Relaxed structures: Fm-3m ScN(100) on P2/c ScTaO4(010)

5 cells of ScN(100) on 2 of ScTaO4(010), with [031] along [101]; the film is strained by +1.7% and −4.9% in the plane and +0.9% along its normal. The learned potential PET-MAD placed the film on the substrate, for up to three pairs of terminations. DFT then relaxed up to 6 Å on each side of the interface, with the rest of the substrate held and the rest of the film rigid, and the same atoms of each slab alone.

The interface (50 N, 64 O, 66 Sc and 16 Ta atoms), relaxed in r2SCAN+rVV10:
196
Lattice="-4.6735 5.1068 0 -4.9332 -5.1068 0 0 0 57.6" pbc="T T F"
O -3.641 -2.82 6.969
O -6.046 0.28 6.97
O -1.242 0.28 6.97
O -3.511 2.287 6.969
Sc -4.843 -1.269 7.579
Sc -4.713 3.837 7.579
Ta -7.182 1.281 8.057
Ta -2.379 1.281 8.057
O -6.194 -2.278 8.59
O -8.296 -0.264 8.594
O -3.493 -0.264 8.594
O -6.064 2.829 8.59
O -3.544 -2.838 9.741
O -6.137 0.292 9.743
O -1.334 0.292 9.743
O -3.414 2.269 9.741
Ta -7.237 -1.275 10.202
Ta -2.434 -1.275 10.202
Sc -4.9 -3.831 10.961
Sc -4.771 1.276 10.961
O -5.994 -2.083 11.358
O -8.484 -0.47 11.359
O -3.68 -0.47 11.359
O -5.865 3.024 11.358
O -3.746 -3.035 12.635
O -5.926 0.482 12.635
O -1.123 0.482 12.635
O -3.616 2.072 12.635
Sc -4.836 -1.277 12.991
Sc -4.706 3.83 12.991
Ta -7.173 1.277 13.815
Ta -2.369 1.277 13.815
O -6.214 -2.226 14.224
O -8.261 -0.328 14.224
O -3.458 -0.328 14.224
O -6.084 2.881 14.224
O -3.523 -2.881 15.421
O -6.149 0.328 15.421
O -1.346 0.328 15.421
O -3.393 2.226 15.421
Ta -7.238 -1.277 15.83
Ta -2.434 -1.277 15.83
Sc -4.901 -3.83 16.654
Sc -4.771 1.277 16.654
O -5.991 -2.072 17.009
O -8.484 -0.482 17.009
O -3.681 -0.482 17.009
O -5.861 3.035 17.009
O -3.746 -3.035 18.31
O -5.926 0.482 18.31
O -1.123 0.482 18.31
O -3.616 2.072 18.31
Sc -4.836 -1.277 18.666
Sc -4.706 3.83 18.666
Ta -7.173 1.277 19.491
Ta -2.369 1.277 19.491
O -6.214 -2.226 19.899
O -8.261 -0.328 19.899
O -3.458 -0.328 19.899
O -6.084 2.881 19.899
O -3.523 -2.881 21.096
O -6.149 0.328 21.096
O -1.346 0.328 21.096
O -3.393 2.226 21.096
Ta -7.238 -1.277 21.505
Ta -2.434 -1.277 21.505
Sc -4.901 -3.83 22.329
Sc -4.771 1.277 22.329
O -5.991 -2.072 22.685
O -8.484 -0.482 22.685
O -3.681 -0.482 22.685
O -5.861 3.035 22.685
O -3.775 -3.002 23.896
O -5.896 0.448 23.898
O -1.152 0.488 24.093
O -3.586 2.067 24.093
Sc -4.705 3.83 24.239
Sc -4.833 -1.277 24.441
Ta -7.173 1.277 25.042
Ta -2.367 1.279 25.315
O -8.304 -0.336 25.454
O -6.042 2.892 25.452
O -6.124 -2.302 25.784
O -3.552 -0.244 25.787
O -3.449 -2.892 26.543
O -6.227 0.347 26.548
O -1.401 0.327 27.02
O -3.337 2.23 27.024
Ta -2.062 -1.508 27.193
Ta -7.61 -1.041 27.197
Sc -5.002 -3.071 27.864
Sc -4.665 0.527 27.857
O -8.68 0.08 28.209
O -5.665 2.481 28.208
O -6.101 -1.257 28.313
O -3.57 -1.292 28.314
N -5.309 -2.931 30.184
N -4.357 0.385 30.185
Sc -3.369 -1.79 30.395
Sc -6.296 -0.756 30.394
Sc -9.09 0.201 30.383
Sc -5.249 2.358 30.382
N -1.481 -0.732 30.499
N -7.17 1.28 30.522
Sc -2.366 1.28 30.469
N -3.252 3.293 30.498
N -3.436 -1.768 32.623
N -6.23 -0.779 32.623
Sc -1.453 -0.762 32.648
Sc -7.169 1.28 32.637
N -2.366 1.281 32.621
Sc -3.279 3.322 32.648
Sc -5.335 -2.814 32.663
N -9.119 0.26 32.673
Sc -4.33 0.267 32.662
N -5.221 2.301 32.674
N -5.354 -2.807 34.884
Sc -3.4 -1.783 34.906
Sc -6.265 -0.764 34.906
N -1.466 -0.762 34.918
Sc -9.113 0.256 34.901
N -4.311 0.261 34.884
N -7.17 1.28 34.921
Sc -2.366 1.28 34.91
Sc -5.226 2.304 34.9
N -3.266 3.323 34.918
Sc -5.352 -2.805 37.156
N -3.405 -1.784 37.156
N -6.261 -0.762 37.156
Sc -1.457 -0.762 37.156
N -9.117 0.259 37.156
Sc -4.313 0.259 37.156
Sc -7.169 1.28 37.156
N -2.366 1.28 37.156
N -5.222 2.302 37.156
Sc -3.275 3.323 37.156
N -5.352 -2.805 39.428
Sc -3.405 -1.784 39.428
Sc -6.261 -0.762 39.428
N -1.457 -0.762 39.428
Sc -9.117 0.259 39.428
N -4.313 0.259 39.428
N -7.169 1.28 39.428
Sc -2.366 1.28 39.428
Sc -5.222 2.302 39.428
N -3.275 3.323 39.428
Sc -5.352 -2.805 41.699
N -3.405 -1.784 41.699
N -6.261 -0.762 41.699
Sc -1.457 -0.762 41.699
N -9.117 0.259 41.699
Sc -4.313 0.259 41.699
Sc -7.169 1.28 41.699
N -2.366 1.28 41.699
N -5.222 2.302 41.699
Sc -3.275 3.323 41.699
N -5.352 -2.805 43.97
Sc -3.405 -1.784 43.97
Sc -6.261 -0.762 43.97
N -1.457 -0.762 43.97
Sc -9.117 0.259 43.97
N -4.313 0.259 43.97
N -7.169 1.28 43.97
Sc -2.366 1.28 43.97
Sc -5.222 2.302 43.97
N -3.275 3.323 43.97
Sc -5.352 -2.805 46.242
N -3.405 -1.784 46.242
N -6.261 -0.762 46.242
Sc -1.457 -0.762 46.242
N -9.117 0.259 46.242
Sc -4.313 0.259 46.242
Sc -7.169 1.28 46.242
N -2.366 1.28 46.242
N -5.222 2.302 46.242
Sc -3.275 3.323 46.242
N -5.353 -2.805 48.488
Sc -3.403 -1.783 48.471
Sc -6.259 -0.762 48.471
N -1.458 -0.762 48.488
Sc -9.115 0.26 48.471
N -4.314 0.259 48.488
N -7.17 1.281 48.488
Sc -2.365 1.281 48.471
Sc -5.221 2.302 48.471
N -3.276 3.324 48.488
Sc -5.352 -2.805 50.663
N -3.404 -1.783 50.688
N -6.261 -0.762 50.688
Sc -1.457 -0.762 50.663
N -9.117 0.259 50.688
Sc -4.313 0.259 50.663
Sc -7.169 1.28 50.663
N -2.366 1.281 50.688
N -5.222 2.302 50.688
Sc -3.275 3.323 50.663

The strained slab of Fm-3m ScN(100) alone (50 N and 50 Sc atoms), relaxed in r2SCAN+rVV10:
100
Lattice="-4.6735 5.1068 0 -4.9332 -5.1068 0 0 0 33.6" pbc="T T F"
N -5.351 -2.804 6.654
Sc -3.404 -1.784 6.66
Sc -6.26 -0.762 6.66
N -1.456 -0.762 6.654
Sc -9.116 0.259 6.66
N -4.312 0.26 6.654
N -7.168 1.281 6.654
Sc -2.365 1.28 6.66
Sc -5.221 2.302 6.66
N -3.274 3.324 6.654
Sc -5.351 -2.805 8.862
N -3.404 -1.783 8.855
N -6.26 -0.762 8.855
Sc -1.456 -0.762 8.862
N -9.116 0.259 8.855
Sc -4.312 0.259 8.862
Sc -7.168 1.281 8.862
N -2.365 1.281 8.855
N -5.221 2.302 8.855
Sc -3.274 3.323 8.862
N -5.351 -2.805 11.12
Sc -3.404 -1.784 11.121
Sc -6.26 -0.762 11.121
N -1.456 -0.762 11.12
Sc -9.116 0.259 11.121
N -4.312 0.259 11.12
N -7.168 1.281 11.12
Sc -2.365 1.28 11.121
Sc -5.221 2.302 11.121
N -3.274 3.323 11.12
Sc -5.351 -2.805 13.373
N -3.404 -1.783 13.373
N -6.26 -0.762 13.373
Sc -1.456 -0.762 13.373
N -9.116 0.259 13.373
Sc -4.312 0.259 13.373
Sc -7.168 1.281 13.373
N -2.365 1.281 13.373
N -5.221 2.302 13.373
Sc -3.274 3.323 13.373
N -5.351 -2.805 15.645
Sc -3.404 -1.783 15.645
Sc -6.26 -0.762 15.645
N -1.456 -0.762 15.645
Sc -9.116 0.259 15.645
N -4.312 0.259 15.645
N -7.168 1.281 15.645
Sc -2.365 1.281 15.645
Sc -5.221 2.302 15.645
N -3.274 3.323 15.645
Sc -5.351 -2.805 17.916
N -3.404 -1.783 17.916
N -6.26 -0.762 17.916
Sc -1.456 -0.762 17.916
N -9.116 0.259 17.916
Sc -4.312 0.259 17.916
Sc -7.168 1.281 17.916
N -2.365 1.281 17.916
N -5.221 2.302 17.916
Sc -3.274 3.323 17.916
N -5.351 -2.805 20.188
Sc -3.404 -1.783 20.188
Sc -6.26 -0.762 20.188
N -1.456 -0.762 20.188
Sc -9.116 0.259 20.188
N -4.312 0.259 20.188
N -7.168 1.281 20.188
Sc -2.365 1.281 20.188
Sc -5.221 2.302 20.188
N -3.274 3.323 20.188
Sc -5.351 -2.805 22.459
N -3.404 -1.783 22.459
N -6.26 -0.762 22.459
Sc -1.456 -0.762 22.459
N -9.116 0.259 22.459
Sc -4.312 0.259 22.459
Sc -7.168 1.281 22.459
N -2.365 1.281 22.459
N -5.221 2.302 22.459
Sc -3.274 3.323 22.459
N -5.352 -2.804 24.705
Sc -3.402 -1.783 24.689
Sc -6.258 -0.761 24.689
N -1.457 -0.762 24.705
Sc -9.114 0.26 24.689
N -4.313 0.26 24.705
N -7.169 1.281 24.705
Sc -2.364 1.282 24.689
Sc -5.22 2.303 24.689
N -3.275 3.324 24.705
Sc -5.351 -2.805 26.881
N -3.403 -1.783 26.906
N -6.259 -0.762 26.906
Sc -1.456 -0.762 26.881
N -9.115 0.26 26.906
Sc -4.312 0.259 26.881
Sc -7.168 1.281 26.881
N -2.365 1.281 26.906
N -5.221 2.303 26.906
Sc -3.274 3.323 26.881
